Relaxed surfaces of Ba2CuGa (P63/mmc)

Miller indices refer to the conventional cell with roughly a = 4.5 Å, c = 15.1 Å. A slab's termination, or an adsorbate's site, needn't be the most stable one. Unless it was free, the lattice is the bulk crystal's, which may come from another functional.

A (0001) slab (4 Ba, 2 Cu and 2 Ga atoms), relaxed in RPBE:
8
Lattice="4.5326 0 0 -2.2663 3.9253 0 0 0 28.3261" pbc="T T F"
Ba 0 2.617 7.633
Cu 0 0 9.742
Ga 2.266 1.308 9.74
Ba 0 2.617 11.916
Ba 2.266 1.308 16.41
Cu 0 0 18.585
Ga 0 2.617 18.586
Ba 2.266 1.308 20.693

A (0001) slab with H added as an adsorbate (12 Ba, 6 Cu, 6 Ga and 1 H atoms), relaxed in RPBE with the first 12 atoms held:
25
Lattice="0 7.8507 0 -6.7989 3.9253 0 0 0 28.3261" pbc="T T F"
Ba -4.533 2.617 6.383
Ba 0 2.617 6.383
Ba -2.266 6.542 6.383
Cu 0 0 8.492
Ga -2.266 1.308 8.49
Cu -2.266 3.925 8.492
Ga -4.533 5.234 8.49
Ga 0 5.234 8.49
Cu -4.533 7.851 8.492
Ba -4.533 2.617 10.666
Ba 0 2.617 10.666
Ba -2.266 6.542 10.666
Ba -2.201 1.27 15.184
Ba -4.493 5.247 15.186
Ba -6.79 9.119 15.186
Ga -4.494 2.595 17.143
Cu -6.774 3.911 17.373
Cu -2.215 3.909 17.375
Cu -4.493 7.814 17.375
Ga -6.759 6.52 17.476
Ga -2.227 6.519 17.476
Ba -4.495 5.016 19.548
Ba -6.592 9.236 19.548
Ba -2.403 1.387 19.559
H -4.5 2.598 20.804

A (0001) slab with H added as an adsorbate (12 Ba, 6 Cu, 6 Ga and 1 H atoms), relaxed in RPBE with the first 12 atoms held:
25
Lattice="0 7.8507 0 -6.7989 3.9253 0 0 0 28.3261" pbc="T T F"
Ba -4.533 2.617 6.383
Ba 0 2.617 6.383
Ba -2.266 6.542 6.383
Cu 0 0 8.492
Ga -2.266 1.308 8.49
Cu -2.266 3.925 8.492
Ga -4.533 5.234 8.49
Ga 0 5.234 8.49
Cu -4.533 7.851 8.492
Ba -4.533 2.617 10.666
Ba 0 2.617 10.666
Ba -2.266 6.542 10.666
Ba -2.22 1.326 15.19
Ba -4.503 5.251 15.189
Ba -6.761 9.19 15.19
Cu -6.76 3.948 17.268
Ga -4.456 2.618 17.361
Cu -2.227 3.948 17.436
Ga -2.265 6.543 17.361
Ga -6.76 6.608 17.361
Cu -4.494 7.873 17.436
Ba -2.08 1.246 19.556
Ba -4.64 5.172 19.556
Ba -6.759 9.351 19.556
H -6.759 3.948 20.751

A (0001) slab with H added as an adsorbate (12 Ba, 6 Cu, 6 Ga and 1 H atoms), relaxed in RPBE with the first 12 atoms held:
25
Lattice="0 7.8507 0 -6.7989 3.9253 0 0 0 28.3261" pbc="T T F"
Ba -4.533 2.617 6.383
Ba 0 2.617 6.383
Ba -2.266 6.542 6.383
Cu 0 0 8.492
Ga -2.266 1.308 8.49
Cu -2.266 3.925 8.492
Ga -4.533 5.234 8.49
Ga 0 5.234 8.49
Cu -4.533 7.851 8.492
Ba -4.533 2.617 10.666
Ba 0 2.617 10.666
Ba -2.266 6.542 10.666
Ba -2.207 1.274 15.151
Ba -4.592 5.199 15.151
Ba 0 5.302 15.151
Ga -4.492 2.593 17.294
Ga 0 2.664 17.294
Ga -2.307 6.519 17.294
Cu -2.266 3.925 17.368
Cu -4.533 7.851 17.368
Cu 0 0 17.567
H 0 0 19.373
Ba -2.23 1.287 19.497
Ba -4.569 5.213 19.497
Ba 0 5.276 19.497

A (0001) slab with CO added as an adsorbate (12 Ba, 1 C, 6 Cu, 6 Ga and 1 O atoms), relaxed in RPBE with the first 12 atoms held:
26
Lattice="0 7.8507 0 -6.7989 3.9253 0 0 0 28.3261" pbc="T T F"
Ba -4.533 2.617 6.383
Ba 0 2.617 6.383
Ba -2.266 6.542 6.383
Cu 0 0 8.492
Ga -2.266 1.308 8.49
Cu -2.266 3.925 8.492
Ga -4.533 5.234 8.49
Ga 0 5.234 8.49
Cu -4.533 7.851 8.492
Ba -4.533 2.617 10.666
Ba 0 2.617 10.666
Ba -2.266 6.542 10.666
Ba -4.542 5.216 15.206
Ba -6.789 9.165 15.201
Ba -2.287 9.16 15.206
Cu -0.001 0.01 17.371
Cu -2.252 3.934 17.351
Ga -2.247 6.533 17.398
Ga -6.797 6.564 17.398
Cu -4.525 7.845 17.371
Ga -4.538 10.464 17.386
Ba -2.297 1.334 19.532
Ba -4.526 5.195 19.532
Ba -6.724 9.202 19.614
C -4.634 10.409 20.977
O -3.663 3.119 21.47

A (0001) slab with CO added as an adsorbate (12 Ba, 1 C, 6 Cu, 6 Ga and 1 O atoms), relaxed in RPBE with the first 12 atoms held:
26
Lattice="0 7.8507 0 -6.7989 3.9253 0 0 0 28.3261" pbc="T T F"
Ba -4.533 2.617 6.383
Ba 0 2.617 6.383
Ba -2.266 6.542 6.383
Cu 0 0 8.492
Ga -2.266 1.308 8.49
Cu -2.266 3.925 8.492
Ga -4.533 5.234 8.49
Ga 0 5.234 8.49
Cu -4.533 7.851 8.492
Ba -4.533 2.617 10.666
Ba 0 2.617 10.666
Ba -2.266 6.542 10.666
Ba -2.266 1.308 15.178
Ba -4.533 5.234 15.178
Ba 0 5.234 15.178
Cu 0 0 17.308
Ga -4.521 2.61 17.372
Ga 0 2.631 17.372
Cu -2.266 3.925 17.397
Ga -2.278 6.535 17.372
Cu -4.533 7.851 17.397
Ba -2.209 1.275 19.517
Ba -4.59 5.201 19.517
Ba 0 5.3 19.517
C 0 0 21.572
O 0 0 22.749
